Relaxed point defects in TeZr3O8 (P-1)

Each is one defect in a periodic cell, named by the atoms that it adds and removes. Nearby atoms may have rearranged, and its site needn't be the most stable one. Unless it was free, the lattice is the bulk crystal's, which may come from another functional.

One O vacancy (O63Te8Zr24), relaxed in r2SCAN:
95
Lattice="-0.0181 -10.6444 0.0324 -6.7872 5.2861 7.9867 -7.2527 -15.9541 -7.9283" pbc="T T T"
O -7.134 -19.781 -7.764
O -7.202 -24.674 -7.661
Te -7.583 -20.924 -6.104
Te -7.562 -15.544 -6.143
O -5.557 -17.412 -5.823
O -5.495 -12.091 -5.841
O -8.724 -16.741 -4.98
O -8.792 -22.032 -4.86
O -7.485 -19.46 -4.843
O -7.473 -14.13 -4.827
Zr -5.368 -18.848 -4.263
Zr -5.346 -13.515 -4.276
O -10.289 -14.568 -4.132
O -10.397 -19.861 -4.039
O -3.909 -17.355 -3.843
O -3.905 -12.017 -3.829
Zr -8.945 -18.364 -3.609
Zr -8.925 -13.076 -3.621
O -6.819 -17.804 -3.026
O -5.512 -15.174 -2.989
O -6.784 -12.496 -3.022
O -5.503 -9.836 -2.971
Zr -3.535 -10.362 -2.255
Zr -10.527 -21.036 -2.227
Zr -10.624 -15.66 -2.215
Zr -3.554 -15.648 -2.235
O -8.751 -19.821 -2.08
O -8.797 -14.491 -2.052
O -9.236 -17.277 -1.854
O -9.203 -11.945 -1.852
O -2.195 -11.913 -1.876
O -2.199 -6.595 -1.922
Te -6.76 -16.299 -1.777
Te -6.743 -10.993 -1.767
O -4.993 -6.239 -1.176
O -12.028 -16.954 -1.054
O -11.991 -11.584 -1.135
O -4.994 -11.549 -1.123
O -3.933 -14.274 -0.758
O -3.889 -8.942 -0.767
O -10.873 -19.676 -0.714
O -10.915 -14.31 -0.689
Zr -8.858 -13.469 -0.27
Zr -8.794 -8.149 -0.318
Zr -1.929 -8.124 -0.332
Zr -1.832 -2.783 -0.321
O -0.153 -1.473 -0.156
O -7.191 -12.127 -0.057
O -7.178 -6.786 -0.093
O -6.855 -9.164 0.123
O -6.878 -14.505 0.155
Zr -12.079 -18.51 0.405
Zr -12.245 -13.177 0.381
Zr -5.226 -13.148 0.385
Zr -5.227 -7.814 0.355
O -3.108 -6.937 0.798
O -3.152 -1.669 0.803
O -10.168 -12.342 0.865
O -10.091 -7.038 0.859
O -9.072 -15.062 1.228
O -9.05 -9.733 1.208
O -2.074 -9.723 1.15
O -2.074 -4.365 1.208
Te -7.302 -4.987 1.831
Te -7.316 -10.296 1.875
O -11.845 -9.371 1.947
O -4.842 -9.333 1.922
O -4.857 -4.007 1.94
O -11.891 -14.697 1.976
O -5.274 -6.761 2.099
O -5.296 -1.457 2.141
Zr -10.53 -10.949 2.311
Zr -10.513 -5.604 2.309
Zr -3.531 -5.576 2.306
Zr -3.508 -0.261 2.271
O -8.547 -11.431 3.065
O -7.26 -8.774 3.096
O -8.551 -6.097 3.072
O -7.259 -3.467 3.055
Zr -5.112 -8.249 3.719
Zr -5.135 -2.876 3.707
O -10.159 -9.252 3.914
O -10.159 -3.951 3.879
O -3.669 -6.731 4.138
O -3.651 -1.384 4.101
Zr -8.693 -2.464 4.296
Zr -8.701 -7.761 4.355
O -6.596 -7.129 4.925
O -5.262 -4.587 4.952
O -6.608 -1.979 4.972
O -5.168 0.904 4.955
O -8.563 -9.185 5.928
O -8.561 -3.881 5.87
Te -6.492 -5.682 6.179
Te -6.701 -0.628 6.444
